Relaxed surfaces of Ag2S (P212121)

Miller indices refer to the conventional cell with roughly a = 4.3 Å, b = 6.9 Å, c = 7.3 Å. A slab's termination, or an adsorbate's site, needn't be the most stable one. Unless it was free, the lattice is the bulk crystal's, which may come from another functional.

A (111) slab with C added as an adsorbate (24 Ag, 1 C and 12 S atoms), relaxed in RPBE with the first 23 atoms held:
37
Lattice="8.3322 0 0 2.3266 8.4276 0 0 0 24.0098" pbc="T T F"
S 5.786 1.405 4.946
Ag 3.847 2.447 5.997
Ag 6.966 7.938 6.023
Ag 9.787 8.413 6.149
Ag 6.411 2.427 7.247
Ag 1.745 0.917 7.365
S 6.605 6.022 7.475
Ag 8.711 4.83 7.604
S 2.965 7.179 7.589
S 2.341 3.372 7.674
Ag 4.391 4.872 7.652
Ag 6.336 7.89 9.077
Ag 9.333 7.577 9.3
S 6.954 1.814 9.567
Ag 1.19 2.039 9.919
Ag 3.853 7.284 10.358
Ag 4.668 3.181 10.582
Ag 2.063 4.912 10.784
Ag 7.52 4.2 10.99
S 3.371 0.889 11.068
Ag 7.331 7.119 11.668
S 5.151 5.507 11.885
S 9.899 7.262 12.061
Ag 6.274 1.28 12.261
Ag 0.863 0.828 12.57
S 1.135 3.358 12.724
Ag 3.649 3.681 13.276
Ag 4.197 6.719 13.841
S 5.328 2.05 14.624
Ag 9.074 4.358 14.868
Ag 7.52 0.942 15.075
Ag 3.371 0.834 15.305
S 3.58 8.189 15.72
Ag 6.278 3.42 16.377
Ag 1.999 6.599 16.623
C 8.778 5.234 16.741
S 7.538 4.955 17.77

A (111) slab with C added as an adsorbate (24 Ag, 1 C and 12 S atoms), relaxed in RPBE with the first 23 atoms held:
37
Lattice="8.3322 0 0 2.3266 8.4276 0 0 0 24.0098" pbc="T T F"
S 7.932 6.097 5.235
Ag 10.243 6.946 5.471
S 3.859 8.355 5.924
Ag 6.769 4.13 6.118
Ag 7.495 8.337 6.108
Ag 7.843 1.257 6.554
S 5.55 2.197 7.012
Ag 8.814 5.633 7.596
Ag 4.321 6.635 7.6
Ag 3.672 3.587 8.169
Ag 1.868 1.038 8.261
S 1.192 3.467 8.82
Ag 6.458 1.403 9.3
S 9.899 7.262 9.449
S 5.151 5.507 9.625
Ag 7.331 7.119 9.842
S 3.371 0.889 10.441
Ag 7.52 4.2 10.519
Ag 2.063 4.912 10.725
Ag 4.668 3.181 10.928
Ag 3.853 7.284 11.152
Ag 1.19 2.039 11.591
S 6.954 1.814 11.943
Ag 9.304 7.536 11.948
Ag 6.382 8.189 12.536
S 2.798 3.645 13.241
Ag 9.455 5.283 13.788
Ag 7.226 3.025 14.061
S 7.828 7.048 14.199
Ag 2.341 1.432 14.373
Ag 4.463 3.4 14.994
Ag 5.731 0.752 15.396
Ag 6.222 5.636 15.57
C 1.671 0.11 15.854
Ag 8.387 1.411 16.316
S 6.413 2.974 16.478
S 4.306 7.111 16.566

A (110) slab with S2 beyond the crystal's formula (28 Ag and 16 S atoms), relaxed in r2SCAN:
44
Lattice="7.3286 0 0 0 8.1629 0 0 0 27.5525" pbc="T T F"
S 2.603 6.871 7.945
Ag 6.649 1.007 8.04
S 4.425 2.395 8.056
Ag 5.734 4.512 8.142
Ag 2.179 1.117 8.157
Ag 2.936 4.401 8.212
S 0.682 3.136 8.337
S 6.401 6.83 8.694
Ag 4.164 6.654 9.829
Ag 1.277 6.453 9.949
Ag 5.034 1.842 10.411
Ag 0.601 1.195 10.536
Ag 7.143 3.94 10.645
S 2.858 0.832 11.572
S 4.851 4.801 11.565
Ag 2.623 3.356 11.652
Ag 6.271 6.969 11.871
S 1.233 5.492 12.293
S 6.288 1.232 12.537
Ag 3.506 6.657 13.014
Ag 0.415 3.17 13.548
Ag 1.328 0.337 13.59
Ag 4.08 1.282 14.004
Ag 4.992 4.114 13.962
Ag 7.171 5.958 14.539
S 2.624 3.22 15.016
S 4.897 7.122 15.259
Ag 2.606 5.645 15.682
Ag 6.287 1.096 15.9
S 6.522 3.619 15.98
S 1.186 7.813 15.988
Ag 3.479 0.511 16.908
Ag 4.265 3.256 17.016
Ag 1.369 2.609 17.142
Ag 4.942 6.162 17.603
Ag 0.5 5.96 17.723
S 2.736 5.785 18.858
S 4.346 1.315 19.216
Ag 6.6 0.05 19.341
Ag 5.843 3.334 19.396
Ag 2.069 8.102 19.411
S 0.761 2.057 19.497
Ag 2.985 3.444 19.512
S 6.267 5.744 19.608

A (110) slab with S3 beyond the crystal's formula (26 Ag and 16 S atoms), relaxed in r2SCAN:
42
Lattice="7.3286 0 0 0 8.1629 0 0 0 26.3746" pbc="T T F"
S 4.496 2.309 7.532
S 2.654 6.793 7.479
Ag 3.016 4.296 7.7
Ag 5.832 4.394 7.744
Ag 6.809 0.951 7.808
S 0.759 3.073 7.947
Ag 2.232 1.043 7.99
S 6.465 6.746 8.308
Ag 4.199 6.475 9.334
Ag 1.352 6.326 9.455
Ag 5.011 1.781 9.899
Ag 7.187 3.58 10.298
S 2.764 0.856 10.861
S 4.903 4.74 11.125
Ag 2.624 3.324 11.212
Ag 6.327 6.974 11.287
S 1.22 5.432 11.771
S 6.408 1.261 11.881
Ag 3.503 6.669 12.351
Ag 1.345 0.331 12.839
Ag 4.136 1.333 13.141
Ag 0.472 3.119 13.234
Ag 5.009 4.121 13.536
Ag 7.167 5.945 14.024
S 2.744 3.191 14.493
S 4.884 7.183 14.603
Ag 2.663 5.641 15.087
Ag 6.289 1.128 15.162
S 1.239 7.874 15.249
S 6.428 3.596 15.514
Ag 3.523 0.872 16.077
Ag 1.346 2.671 16.475
Ag 5.017 6.289 16.92
Ag 0.534 6.14 17.041
S 2.801 5.869 18.066
S 4.423 1.379 18.427
Ag 5.897 3.409 18.384
Ag 2.167 0.058 18.63
Ag 3.144 3.5 18.567
Ag 6.681 0.156 18.674
S 0.832 2.143 18.842
S 6.318 5.822 18.896

A (001) slab (24 Ag and 12 S atoms), relaxed in r2SCAN+rVV10 with the first 8 atoms held:
36
Lattice="4.3208 0 0 0 6.8702 0 0 0 34.8202" pbc="T T F"
Ag 2.833 6.099 15.29
Ag 0.672 4.206 15.907
Ag 2.2 1.878 16.629
S 0.522 6.844 16.749
S 3.798 3.408 18.071
Ag 2.12 5.313 18.191
Ag 3.648 0.771 18.913
Ag 1.488 2.664 19.531
S 0.207 3.521 6.218
Ag 2.382 3.551 7.241
Ag 0.268 1.653 7.744
Ag 0.255 5.261 7.926
S 0.686 0.1 9.531
Ag 2.322 1.991 9.702
Ag 2.338 5.221 10.152
S 3.965 3.492 10.734
Ag 3.672 0.6 11.768
Ag 1.547 2.636 12.35
Ag 4.281 4.927 12.951
S 1.59 0 13.115
S 2.708 3.47 14.464
Ag 0.049 1.55 14.577
Ag 4.272 4.985 20.243
S 1.613 0.035 20.356
S 2.731 3.435 21.705
Ag 0.039 1.492 21.869
Ag 2.773 6.071 22.47
Ag 0.649 4.036 23.053
S 0.356 0.057 24.087
Ag 1.983 1.786 24.668
Ag 1.998 5.426 25.118
S 3.634 3.535 25.289
Ag 4.066 1.826 26.894
Ag 4.053 5.088 27.076
Ag 1.939 0.116 27.579
S 4.114 0.086 28.602

A (113) slab (48 Ag and 24 S atoms), relaxed in r2SCAN+rVV10 with the first 30 atoms held:
72
Lattice="8.1159 0 0 -1.2151 13.1502 0 0 0 26.4614" pbc="T T F"
S 4.966 0.408 11.118
Ag -0.147 9.667 11.074
Ag 3.311 11.003 11.057
Ag 6.064 12.028 11.119
Ag 5.955 4.163 11.232
S 5.464 9.262 11.198
S -0.301 6.269 11.59
S 1.502 1.925 11.701
Ag 0.732 12.472 11.692
Ag 7.112 1.652 12.025
Ag 3.203 3.818 12.199
Ag 0.418 4.171 12.832
Ag 5.669 6.615 13.089
Ag 1.011 7.951 13.073
Ag 3.763 8.977 13.135
S 1.451 10.506 13.134
Ag 3.655 1.111 13.248
S 3.163 6.21 13.214
S 5.515 3.217 13.605
Ag 6.547 9.42 13.708
S 6.103 12.023 13.717
Ag 3.597 11.75 14.041
Ag 0.902 0.766 14.215
Ag 6.234 1.12 14.848
Ag 3.369 3.563 15.105
Ag 6.826 4.9 15.088
S 7.266 7.454 15.149
S 0.863 3.158 15.23
Ag 1.463 5.925 15.151
Ag 0.139 11.21 15.263
S 3.579 13.022 7.027
S 6.26 7.779 7.233
Ag 5.921 1.811 7.987
Ag 6.57 5.543 8.02
Ag 3.181 10.863 8.105
Ag 5.632 12.351 8.125
Ag 6.99 9.822 8.288
Ag 4.173 8.255 8.356
Ag 3.189 0.01 9.044
S 7.264 3.509 9.061
S -0.316 11.989 9.133
Ag 0.125 7.441 9.192
Ag 0.384 1.33 9.371
S 2.101 9.097 9.404
S 3.739 4.898 9.522
Ag 1.284 4.683 9.874
Ag 4.046 2.472 9.966
Ag 5.544 6.835 10.31
Ag 2.743 7.056 10.741
S 3.138 0.026 15.476
Ag 4.218 6.231 15.56
Ag 1.481 8.679 15.735
S 3.892 9.37 15.702
Ag 5.441 11.59 16.273
Ag 5.69 8.216 17.063
Ag 2.408 11.16 17.114
S 6.424 1.263 17.362
Ag 3.552 1.552 17.362
Ag 5.625 3.519 17.454
Ag 0.5 2.444 17.726
S -0.463 10.907 17.798
S 4.909 5.757 17.912
Ag 7.328 5.867 17.876
S 1.539 6.486 17.871
Ag 2.766 4.228 18.138
Ag 0.183 8.593 18.222
Ag 3.027 8.481 18.374
Ag 0.42 13.019 18.649
Ag 4.044 12.76 18.666
Ag 5.56 10.394 18.85
S 2.288 2.107 19.412
S 3.303 10.621 19.59

A (113) slab (72 Ag and 36 S atoms), relaxed in r2SCAN+rVV10 with the first 25 atoms held:
108
Lattice="8.1159 0 0 -1.2151 13.1502 0 0 0 32.5089" pbc="T T F"
Ag 0.902 0.766 14.215
Ag 6.234 1.12 14.848
Ag 3.369 3.563 15.105
Ag 6.826 4.9 15.088
S 7.266 7.454 15.149
S 0.863 3.158 15.23
Ag 1.463 5.925 15.151
Ag 0.139 11.21 15.263
S 3.215 0.165 15.621
Ag 4.247 6.368 15.724
S 3.802 8.971 15.733
Ag 1.297 8.698 16.056
Ag 5.503 10.865 16.231
Ag 2.719 11.218 16.863
Ag 1.069 0.511 17.121
Ag 4.526 1.848 17.104
S 6.679 0.106 17.246
Ag 7.279 2.873 17.167
S 4.966 4.402 17.165
Ag 5.955 8.158 17.279
S -0.301 10.263 17.637
Ag 1.947 3.316 17.74
S 1.502 5.919 17.749
Ag 7.112 5.646 18.072
Ag 3.203 7.813 18.247
S 3.532 12.941 6.999
S 6.292 7.661 7.218
Ag 3.149 10.742 7.977
Ag 5.796 1.712 8.085
Ag 6.506 5.448 8.095
Ag 5.595 12.264 8.073
Ag 4.204 8.139 8.316
Ag 6.931 9.729 8.271
Ag 1.928 13.01 9.029
S 7.24 3.39 9.073
S -0.37 11.874 9.131
Ag 0.113 7.388 9.185
S 2.13 8.969 9.32
Ag 0.297 1.191 9.405
S 3.741 4.788 9.476
Ag 1.278 4.552 9.779
Ag 3.848 2.374 10.053
Ag 5.583 6.863 10.379
Ag 2.756 6.913 10.688
Ag 3.219 10.864 10.876
S 4.837 0.276 11.104
Ag -0.118 9.804 11.075
Ag 5.932 12.053 11.069
Ag 5.865 4.106 11.162
S 5.453 9.297 11.212
S -0.278 6.187 11.537
S 1.462 1.876 11.685
Ag 0.71 12.503 11.862
Ag 6.999 1.602 12.027
Ag 3.099 3.941 12.241
Ag 0.327 4.098 12.809
Ag 1.015 7.908 12.922
Ag 3.792 9.003 13.129
S 1.474 10.436 13.093
S 3.161 6.263 13.232
Ag 5.694 6.622 13.161
Ag 3.694 1.167 13.271
S 5.503 3.22 13.582
Ag 6.574 9.394 13.643
S 6.112 12.033 13.701
Ag 3.598 11.77 14.04
Ag 0.466 8.23 18.912
Ag 5.661 10.563 19.129
Ag 1.022 11.891 19.058
S 2.572 1.332 19.194
Ag 3.646 5.098 19.243
Ag 3.726 12.923 19.152
S 3.173 10.222 19.338
Ag 7.737 0.211 19.736
S 5.527 7.279 19.746
S 7.294 2.878 19.793
Ag 4.75 2.557 20.038
Ag 0.864 4.754 20.476
Ag 6.178 5.022 20.823
Ag 3.376 7.434 21.078
S 0.906 7.304 21.227
Ag 6.863 8.931 21.189
S -0.738 11.453 21.196
Ag 1.353 1.854 21.398
S 3.123 4.138 21.53
S 5.007 0.084 21.736
Ag 3.955 10.184 21.675
Ag 1.577 12.135 21.819
Ag 6.727 2.488 22.267
Ag 1.231 9.128 22.763
Ag 3.785 2.029 22.874
Ag 5.819 12.393 22.951
S 6.379 5.481 23.333
Ag 3.205 5.711 23.401
Ag 5.457 7.688 23.473
S 0.696 1.805 23.899
S 4.628 9.913 24.028
Ag 7.021 10.088 24.253
Ag 3.072 12.442 24.348
Ag 0.217 12.712 24.323
Ag 0.357 5.829 24.391
Ag 5.186 3.79 24.556
Ag 6.623 1.366 24.82
Ag 2.975 8.179 24.842
S 1.248 10.54 24.762
Ag 2.23 3.543 24.924
S 4.323 1.65 25.461
S 2.333 5.98 25.707

A (021) slab (64 Ag and 32 S atoms), relaxed in r2SCAN+rVV10 with the first 36 atoms held:
96
Lattice="8.6415 0 0 4.3208 16.041 0 0 0 25.7827" pbc="T T F"
Ag 5.809 9.875 10.51
Ag 10.129 9.875 10.51
S 1.638 0.752 10.871
S 5.959 0.752 10.871
Ag 6.521 12.834 11.043
Ag 10.842 12.834 11.043
Ag 4.361 14.835 11.636
Ag 8.682 14.835 11.636
S 3.798 10.875 11.808
S 8.119 10.875 11.808
Ag 3.648 1.752 12.168
Ag 7.969 1.752 12.168
Ag 2.833 5.687 12.327
Ag 7.154 5.687 12.327
Ag 4.281 8.225 12.305
Ag 8.601 8.225 12.305
S 4.843 4.05 12.375
S 9.164 4.05 12.375
S 7.004 14.127 13.408
S 11.324 14.127 13.408
Ag 6.441 9.951 13.478
Ag 10.762 9.951 13.478
Ag 4.993 12.49 13.456
Ag 9.314 12.49 13.456
Ag 1.488 0.384 13.614
Ag 5.809 0.384 13.614
S 5.959 7.302 13.975
S 10.279 7.302 13.975
Ag 2.2 3.342 14.147
Ag 6.521 3.342 14.147
Ag 4.361 5.343 14.74
Ag 8.682 5.343 14.74
S 3.798 1.383 14.912
S 8.119 1.383 14.912
Ag 3.648 8.301 15.272
Ag 7.969 8.301 15.272
S 3.399 0.427 6.242
Ag 1.028 0.174 6.386
S 10.248 9.291 6.722
S 11.687 16.031 6.799
Ag 2.634 2.509 7.096
Ag 6.288 2.067 7.258
Ag 3.879 9.37 7.317
S 1.433 4.487 7.744
S 6.225 9.546 7.664
Ag 10.089 11.428 7.689
Ag 9.357 15.35 7.709
S 5.351 4.255 7.793
Ag 5.724 11.891 7.794
Ag 7.74 4.37 8.12
Ag 8.961 8.276 8.477
Ag 11.718 13.92 8.554
Ag 2.587 0.035 8.692
Ag 3.304 5.365 9.13
S 9.318 13.273 9.083
S 5.47 13.889 9.073
Ag 8.031 0.671 9.22
Ag 7.9 10.964 9.167
Ag 5.109 7.532 9.275
Ag 3.637 11.213 9.324
Ag 4.422 2.147 9.379
Ag 1.409 2.878 9.655
Ag 5.758 4.556 10.194
S 7.465 7.327 10.182
Ag 9.33 5.589 10.292
S 2.842 7.526 10.358
Ag 11.519 12.328 15.281
S 5.014 10.659 15.425
Ag 7.77 13.819 15.648
Ag 12.535 14.978 15.744
S 9.818 10.592 15.842
Ag 7.411 10.881 16.088
S 6.831 4.738 16.374
Ag 2.125 0.245 16.477
S 2.664 4.686 16.54
Ag 10.06 7.126 16.525
Ag 6.243 0.754 16.626
Ag 0.855 2.839 16.645
Ag 5.75 7.083 16.634
Ag 4.701 3.139 16.718
Ag 5.401 12.674 16.868
Ag 10.148 13.405 17.503
Ag 2.666 9.536 17.577
S 7.754 13.225 17.976
Ag 8.086 5.967 18.061
Ag 3.551 6.36 18.102
S 12.392 14.007 18.054
Ag 7.197 3.108 18.228
Ag 8.433 15.486 18.313
Ag 7.113 8.718 18.378
Ag 0.062 0.222 18.461
S 4.689 8.47 18.523
Ag 2.876 2.043 18.676
S 5.217 1.503 18.834
S 9.335 7.929 18.777
S 9.264 2.343 19.319

A (111) slab (48 Ag and 24 S atoms), relaxed in r2SCAN+rVV10 with the first 17 atoms held:
72
Lattice="8.1159 0 0 2.3003 8.1183 0 0 0 33.618" pbc="T T F"
Ag 4.978 2.244 14.873
S 3.215 7.244 14.876
Ag 7.763 2.913 15.15
Ag 2.226 1.323 15.328
Ag 9.47 5.239 15.611
Ag 6.884 0.171 16.006
S 6.679 8 16.315
Ag 6.718 5.42 16.622
Ag 3.934 6.041 16.996
S 5.017 3.529 17.13
S 8.482 1.923 17.377
Ag 2.512 3.453 17.547
Ag 2.678 0.596 18.138
S 9.03 5.596 18.142
Ag 5.462 1.265 18.415
Ag 2.226 7.793 18.593
Ag 7.17 3.591 18.876
S 7.69 5.831 6.686
Ag 9.945 6.732 7.083
S 3.888 7.976 7.197
Ag 6.477 3.986 7.649
Ag 7.181 7.899 7.813
Ag 7.841 1.274 8.121
S 5.395 2.04 8.539
Ag 4.507 6.099 8.644
Ag 8.557 5.308 9.011
Ag 2.417 0.66 9.408
Ag 3.463 3.461 9.499
S 1.022 3.019 9.933
Ag 6.563 1.319 10.65
S 9.604 6.914 10.708
Ag 7.019 7.045 10.757
S 5.029 5.166 10.858
Ag 7.328 4.135 11.445
S 3.229 0.807 11.762
Ag 2.046 4.578 11.925
Ag 4.669 2.922 12.063
Ag 3.677 6.997 12.184
Ag 1.009 1.869 12.547
S 6.72 1.494 13.208
Ag 9.059 6.993 13.292
Ag 6.272 7.568 13.702
S 7.288 5.166 13.91
S 2.676 3.568 14.205
Ag 4.756 5.108 14.172
Ag 6.891 6.666 19.19
S 4.394 6.372 19.632
Ag 4.4 3.666 19.675
Ag 1.625 4.375 20.252
S 2.632 1.896 20.525
Ag 8.277 1.722 20.704
S 6.079 0.342 20.834
Ag 2.502 7.12 21.357
S 6.701 3.96 21.45
Ag 5.383 7.71 21.698
Ag 7.9 6.147 21.838
Ag 4.394 4.957 22.131
Ag 4.692 2.01 22.254
S 2.005 5.089 22.889
Ag 2.042 2.518 23.144
Ag 7.336 2.476 23.295
S 5.836 6.509 24.077
Ag 7.894 8.035 24.121
Ag 1.793 0.012 24.468
Ag 5.283 4.126 24.683
S 4.079 2.016 24.826
S 7.736 0.84 25.053
Ag 1.981 6.3 25.121
Ag 7.392 5.738 25.727
Ag 2.664 3.637 25.882
Ag 8.065 2.982 26.101
S 9.137 4.912 27.127

A (113) slab (48 Ag and 24 S atoms), relaxed in r2SCAN+rVV10 with the first 27 atoms held:
72
Lattice="8.1159 0 0 -1.2151 13.1502 0 0 0 26.1371" pbc="T T F"
S 5.464 9.262 10.84
Ag 5.955 4.163 10.874
S -0.301 6.269 11.232
S 1.502 1.925 11.343
Ag 0.732 12.472 11.334
Ag 7.112 1.652 11.667
Ag 3.203 3.818 11.841
Ag 0.418 4.171 12.474
Ag 5.669 6.615 12.732
Ag 1.011 7.951 12.715
Ag 3.763 8.977 12.777
S 1.451 10.506 12.776
Ag 3.655 1.111 12.89
S 3.163 6.21 12.856
S 5.515 3.217 13.248
Ag 6.547 9.42 13.35
S 6.103 12.023 13.359
Ag 3.597 11.75 13.683
Ag 0.902 0.766 13.857
Ag 6.234 1.12 14.49
Ag 3.369 3.563 14.747
Ag 6.826 4.9 14.73
Ag 1.463 5.925 14.793
S 7.266 7.454 14.791
S 0.863 3.158 14.872
Ag 0.139 11.21 14.905
S 3.215 0.165 15.263
S 4.777 0.176 6.685
S 6.19 7.977 6.942
Ag 5.925 2.043 7.555
Ag 6.505 5.702 7.616
Ag 7.032 10.004 7.939
Ag 5.402 12.441 7.936
Ag 4.162 8.627 8.103
Ag 1.736 12.915 8.123
S 7.236 3.687 8.682
Ag 0.356 1.501 8.9
Ag 0.011 7.546 8.866
S -0.436 12.158 8.879
S 1.99 9.208 9.065
Ag 1.365 4.479 9.227
S 3.766 4.829 9.293
Ag 3.897 2.256 9.514
Ag 5.452 6.87 9.938
Ag 2.614 7.005 10.075
Ag 3.218 11.138 10.06
S 4.952 0.349 10.812
Ag -0.122 9.732 10.762
Ag 5.886 11.982 10.779
Ag 4.264 6.241 15.186
Ag 1.319 8.628 15.506
S 3.833 8.961 15.461
Ag 5.583 11.046 15.89
Ag 2.69 11.13 16.29
Ag 6.914 2.881 16.671
Ag 5.872 8.02 16.847
S 6.461 0.38 17.014
S 4.911 4.603 17.019
Ag 1.782 3.048 17.16
Ag 4.159 1.378 17.433
S -0.115 10.584 17.444
Ag 2.837 5.743 17.634
Ag 7.022 5.536 17.714
Ag 3.269 8.8 17.918
Ag 0.357 8.357 18.179
Ag 0.241 1.009 18.296
Ag 1.183 12.438 18.452
Ag 4.042 12.103 18.6
Ag 6.006 10.101 18.728
S 0.877 6.175 18.866
S 2.376 1.7 19.161
S 3.889 10.079 19.866

A (121) slab (40 Ag and 20 S atoms), relaxed in r2SCAN+rVV10 with the first 18 atoms held:
60
Lattice="8.4379 0 0 4.0128 10.1141 0 0 0 26.039" pbc="T T F"
Ag 4.092 4.384 10.933
Ag 5.728 1.968 11.276
S 4.162 6.894 12.242
Ag 11.144 9.809 12.344
Ag 9.097 4.584 12.627
S 3.292 2.37 12.663
S 7.846 7.589 12.813
Ag 6.219 5.389 12.934
Ag 4.254 0.064 13.123
Ag 5.41 9.003 13.107
Ag 0.821 1.768 13.193
S 6.976 2.993 13.312
Ag 10.317 7.107 13.454
Ag 3.516 4.692 13.797
S 10.388 9.618 14.763
Ag 4.919 2.419 14.865
Ag 6.884 7.308 15.148
S 9.517 5.094 15.184
S 7.052 8.115 6.924
S 8.34 1.73 7.022
Ag 4.805 9.5 7.192
Ag 3.457 0.34 7.267
Ag 6.125 2.619 7.496
Ag 9.346 7.858 7.643
S 3.735 2.65 7.71
S 3.285 7.426 7.689
Ag 3.649 5.071 7.941
Ag 9.644 3.397 8.223
Ag 6.267 6.312 8.326
Ag 7.229 0.517 8.859
Ag 7.16 8.897 9.63
S 6.31 4.346 9.782
Ag 4.371 8.201 9.793
Ag 3.041 1.759 9.968
S 10.072 4.815 10.303
S 9.521 9.725 10.333
Ag 10.209 7.311 10.405
Ag 8.372 2.633 10.519
Ag 7.663 6.231 10.711
S 1.136 0.23 10.884
Ag 3.929 7.824 15.125
S 1.812 0.254 15.443
Ag 7.105 4.445 15.514
Ag 1.912 2.76 15.584
Ag 7.42 1.567 15.845
Ag 8.249 9.926 15.918
S 4.731 5.118 16.087
Ag 4.463 9.634 17.304
Ag 4.244 3.27 17.539
Ag 10.303 4.954 17.552
Ag 3.996 6.775 17.705
S 7.084 7.35 17.665
Ag 9.463 7.762 17.926
S 7.731 2.634 18.14
Ag 5.978 0.59 18.232
Ag 7.525 5.033 18.192
Ag 1.61 2.164 18.488
Ag 7.246 9.613 18.523
S 11.472 8.605 18.952
S 3.844 1.684 19.281

A (131) slab (48 Ag and 24 S atoms), relaxed in r2SCAN+rVV10 with the first 29 atoms held:
72
Lattice="8.4379 0 0 1.8003 13.0829 0 0 0 26.0949" pbc="T T F"
S 0.751 1.221 10.95
Ag 5.728 2.982 11.099
S 4.162 8.002 11.098
Ag 4.834 13.079 11.069
Ag 8.267 11.393 11.33
S 7.846 8.793 11.524
Ag 5.41 10.237 11.54
Ag 9.097 5.809 11.921
Ag 6.219 6.658 12.067
Ag 1.88 8.444 12.246
S 3.292 3.644 12.383
Ag 7.132 0.957 12.586
S 6.976 4.38 12.899
Ag 0.821 3.155 13.018
Ag 3.516 6.14 13.048
S 1.95 11.16 13.047
Ag 4.254 1.469 13.279
Ag 1.397 0.313 13.489
S 5.634 11.952 13.473
Ag 6.884 8.968 13.87
Ag 4.007 9.817 14.016
Ag 8.105 11.603 14.195
S 1.08 6.802 14.332
Ag 4.919 4.115 14.535
S 4.763 7.538 14.848
S 6.375 1.235 14.996
Ag 7.046 6.313 14.967
Ag 1.303 9.298 14.997
Ag 2.041 4.627 15.228
S 4.236 1.65 6.716
S 0.444 1.066 7.136
Ag 6.557 1.425 7.084
Ag 6.231 12.653 7.932
Ag 8.638 3.347 8.064
Ag 3.441 11.984 8.105
Ag 4.786 3.458 8.215
S 4.582 5.888 8.178
S 1.824 9.996 8.322
Ag 2.537 1.58 8.613
Ag 5.188 8.212 8.595
Ag 7.939 10.354 8.696
S 5.534 10.586 8.952
Ag 6.779 5.618 9.069
Ag 9.424 12.946 9.175
S 9.146 5.543 9.314
Ag 2.129 7.697 9.345
Ag 1.61 3.519 10.389
Ag 4.01 5.14 10.437
S 5.491 0.552 10.533
Ag 2.523 10.729 10.572
S 1.751 2.139 15.332
Ag 7.529 3.56 15.55
Ag 2.469 11.742 15.662
Ag 5.241 12.298 15.946
Ag 4.229 1.91 16.05
S 7.372 9.917 16.405
Ag 4.48 5.914 16.655
Ag 2.109 7.353 16.733
Ag 4.982 9.64 16.827
Ag 8.255 12.324 16.803
Ag 0.239 1.449 17.108
Ag 7.702 7.663 17.286
S 2.643 9.794 17.413
S 7.692 5.215 17.575
Ag 6.051 3.121 18.048
Ag 1.58 4.883 18.009
S 4.602 13.006 18.253
Ag 2.943 2.353 18.416
Ag 2.016 11.942 18.469
S 3.912 4.574 18.573
Ag 5.049 0.472 18.777
S 7.363 0.916 19.078

A (121) slab (40 Ag and 20 S atoms), relaxed in r2SCAN+rVV10 with the first 23 atoms held:
60
Lattice="8.4379 0 0 4.0128 10.1141 0 0 0 26.8628" pbc="T T F"
Ag 4.919 2.419 11.133
Ag 6.884 7.308 11.415
S 9.517 5.094 11.451
S 1.621 0.199 11.601
Ag 4.007 8.113 11.723
Ag 7.622 1.612 11.895
Ag 2.041 2.787 11.911
Ag 7.046 4.492 11.981
S 4.763 5.717 12.1
Ag 8.105 9.831 12.242
Ag 9.741 7.415 12.585
S 4.162 2.227 13.551
Ag 2.706 5.142 13.654
Ag 4.672 10.032 13.936
S 7.305 7.818 13.972
S 7.846 2.922 14.122
Ag 6.219 0.723 14.244
Ag 5.41 4.336 14.416
Ag 8.267 5.511 14.432
Ag 4.834 7.216 14.502
S 10.989 8.44 14.621
Ag 1.88 2.441 14.763
Ag 3.516 0.025 15.106
S 1.917 1.9 7.412
S 3.062 6.522 7.6
Ag 2.05 4.282 8.004
Ag 4.998 5.066 8.114
Ag 4.128 2.348 8.328
Ag 6.843 9.912 8.342
S 6.312 3.246 9.019
Ag 5.011 7.714 8.97
S 7.528 7.721 9.008
Ag 6.58 0.849 9.178
Ag 10.43 8.067 9.168
Ag 7.941 5.251 9.389
Ag 0.986 1.51 9.622
Ag 3.207 5.695 10.169
S 10.358 9.536 11.105
S 1.94 4.795 15.984
S 1.088 0.45 16.392
Ag 6.883 2.585 16.539
S 5.681 5.783 16.57
Ag 7.762 7.713 16.564
Ag 4.039 3.282 16.677
Ag 10.545 7.213 16.795
Ag 11.108 9.981 17.017
S 4.786 0.893 17.118
Ag 8.098 4.968 17.282
Ag 4.983 8.07 17.467
Ag 1.715 2.387 17.947
Ag 3.942 5.562 18.402
Ag 6.997 9.87 18.517
S 8.902 7.68 18.851
S 7.512 3.173 19.011
Ag 11.201 8.288 19.34
Ag 5.167 3.246 19.366
Ag 8.313 0.943 19.47
Ag 9.822 5.537 19.45
S 2.835 3.639 19.778
S 5.005 8.971 19.887
